Relaxed point defects in GaSb (P63mc)

Each is one defect in a periodic cell, named by the atoms that it adds and removes. Nearby atoms may have rearranged, and its site needn't be the most stable one. Unless it was free, the lattice is the bulk crystal's, which may come from another functional.

Sb in place of one Ga atom (Ga47Sb49, charge +2), relaxed in r2SCAN+rVV10:
96
Lattice="0 0 14.1914 12.9036 7.4499 0 0 14.8998 0" pbc="T T T"
Ga 4.365 2.533 0.041
Ga 2.227 6.235 0.041
Ga 6.465 6.212 0.021
Ga 4.297 9.928 0.016
Sb 12.897 9.921 0.009
Ga 8.533 9.975 0.043
Ga 2.141 13.58 0.042
Ga 6.442 13.658 0.019
Ga 10.686 13.68 0.039
Ga 8.601 17.375 0.016
Ga 12.9 17.372 0.018
Ga 10.758 21.024 0.041
Sb 4.331 2.502 2.675
Sb 2.182 6.229 2.675
Sb 6.463 6.216 2.661
Sb 0.006 9.934 2.659
Sb 4.308 9.939 2.658
Sb 8.585 9.951 2.676
Sb 2.155 13.637 2.675
Sb 6.458 13.664 2.66
Sb 10.738 13.678 2.673
Sb 8.607 17.392 2.658
Sb 10.76 21.086 2.674
Sb 0.007 2.489 2.855
Ga 4.315 4.978 3.572
Ga 8.587 4.962 3.563
Ga 0 5.055 3.564
Ga 2.151 8.714 3.56
Ga 6.433 8.687 3.562
Ga 10.681 8.653 3.564
Ga 4.314 12.41 3.56
Ga 8.589 12.427 3.573
Ga 2.221 16.104 3.564
Ga 6.466 16.136 3.561
Ga 10.747 16.164 3.56
Ga 12.901 19.85 3.574
Sb 4.305 4.967 6.212
Sb 2.143 8.693 6.205
Sb 6.438 8.687 6.207
Sb 10.737 8.682 6.216
Sb 4.3 12.407 6.205
Sb 8.588 12.416 6.214
Sb 12.898 12.422 6.215
Sb 2.151 16.133 6.215
Sb 6.449 16.139 6.206
Sb 10.744 16.141 6.205
Sb 8.593 19.859 6.207
Sb 12.896 19.855 6.215
Ga 2.162 6.214 7.087
Ga 6.458 6.21 7.101
Ga 4.297 9.928 7.101
Ga 8.586 9.934 7.092
Ga 12.9 9.93 7.075
Ga 2.153 13.64 7.089
Ga 6.443 13.661 7.1
Ga 10.741 13.662 7.092
Ga 4.311 17.385 7.089
Ga 8.601 17.38 7.101
Ga 12.9 17.372 7.1
Ga 10.748 21.091 7.093
Sb 0.006 2.487 9.745
Sb 4.326 2.497 9.743
Sb 2.176 6.23 9.741
Sb 6.468 6.213 9.75
Sb 0.007 9.932 9.749
Sb 8.59 9.944 9.746
Sb 2.161 13.645 9.744
Sb 6.458 13.666 9.748
Sb 10.75 13.674 9.746
Sb 10.759 21.096 9.745
Sb 4.31 9.939 9.751
Sb 8.61 17.389 9.75
Ga 0.006 4.981 10.572
Ga 4.308 4.975 10.63
Ga 8.599 4.965 10.644
Ga 2.151 8.705 10.641
Ga 6.443 8.688 10.644
Ga 10.739 8.689 10.575
Ga -0.001 12.411 10.629
Ga 4.308 12.416 10.642
Ga 8.598 12.423 10.632
Ga 2.162 16.139 10.571
Ga 6.457 16.142 10.639
Ga 10.75 16.151 10.643
Sb 0.005 5.135 13.25
Sb 10.577 8.591 13.249
Sb 2.303 16.054 13.249
Sb 4.318 4.976 13.281
Sb 2.139 8.696 13.291
Sb 6.433 8.681 13.294
Sb 4.302 12.408 13.293
Sb 8.582 12.421 13.283
Sb 6.45 16.131 13.29
Sb 10.748 16.142 13.293
Sb 12.899 19.845 13.28
Sb 8.586 19.854 13.294

Ga in place of one Sb atom (Ga49Sb47, charge -2), relaxed in r2SCAN+rVV10:
96
Lattice="0 0 14.1914 12.9036 7.4499 0 0 14.8998 0" pbc="T T T"
Ga 2.122 6.194 0.019
Ga 6.444 6.203 0.007
Ga 10.749 6.237 0.021
Ga 4.298 9.93 0.005
Ga 8.626 9.915 0.022
Ga 10.781 13.644 0.018
Ga 2.155 13.684 0.019
Ga 6.457 13.65 0.009
Ga 4.275 17.363 0.025
Ga 8.599 17.378 0.003
Ga 12.899 17.39 0.008
Ga 12.898 9.926 0.223
Ga 0.014 2.492 2.649
Sb 2.106 6.192 2.673
Sb 6.45 6.207 2.663
Sb 10.757 6.269 2.674
Sb 0.005 9.936 2.665
Sb 4.312 9.932 2.659
Sb 8.65 9.909 2.677
Sb 2.17 13.701 2.671
Sb 6.458 13.662 2.665
Sb 10.801 13.655 2.67
Sb 4.268 17.353 2.678
Sb 8.607 17.398 2.658
Ga 1.96 1.341 3.477
Ga 4.273 4.955 3.518
Ga 8.619 4.983 3.539
Ga 2.155 8.674 3.535
Ga 6.467 8.702 3.537
Ga 10.944 8.81 3.482
Ga 12.889 12.206 3.477
Ga 4.286 12.419 3.537
Ga 8.618 12.411 3.515
Ga 10.743 16.133 3.537
Ga 6.44 16.16 3.535
Ga 12.901 19.887 3.515
Sb 2.138 1.238 6.161
Sb 4.284 4.957 6.189
Sb 2.141 8.682 6.201
Sb 6.452 8.688 6.201
Sb 10.755 8.691 6.163
Sb 4.29 12.413 6.202
Sb 8.601 12.408 6.187
Sb 12.895 12.405 6.161
Sb 6.438 16.14 6.2
Sb 10.748 16.128 6.202
Sb 8.601 19.864 6.203
Sb 12.896 19.871 6.187
Ga 0.002 2.479 7.095
Ga 4.275 2.47 7.097
Ga 2.128 6.189 7.096
Ga 6.441 6.198 7.093
Ga 10.756 6.23 7.094
Ga 4.299 9.927 7.096
Ga 8.625 9.921 7.092
Ga 10.77 13.636 7.095
Ga 2.145 13.678 7.095
Ga 6.457 13.651 7.093
Ga 8.601 17.376 7.097
Ga 12.9 17.39 7.094
Sb 0.008 2.488 9.747
Sb 10.763 6.217 9.75
Sb 8.611 9.941 9.747
Sb 2.155 13.667 9.749
Sb 10.76 13.661 9.75
Sb 4.304 2.491 9.751
Sb 2.154 6.21 9.751
Sb 6.455 6.21 9.753
Sb 0.007 9.941 9.753
Sb 4.308 9.938 9.754
Sb 6.461 13.661 9.752
Sb 8.606 17.389 9.755
Ga 2.148 1.246 10.666
Ga 4.294 4.969 10.663
Ga 8.606 4.974 10.654
Ga 2.148 8.691 10.653
Ga 6.456 8.695 10.652
Ga 10.752 8.697 10.661
Ga -0.001 12.424 10.661
Ga 4.295 12.423 10.653
Ga 8.605 12.419 10.661
Ga 12.9 12.417 10.665
Ga 6.443 16.145 10.654
Ga 10.75 16.141 10.651
Sb 2.1 1.262 13.303
Sb 4.283 4.955 13.316
Sb 8.602 4.968 13.305
Sb 2.14 8.682 13.305
Sb 6.453 8.693 13.304
Sb 10.786 8.713 13.297
Sb 4.291 12.415 13.304
Sb 8.608 12.407 13.312
Sb 12.897 12.359 13.302
Sb 6.435 16.139 13.306
Sb 10.748 16.13 13.302
Sb 12.897 19.878 13.312
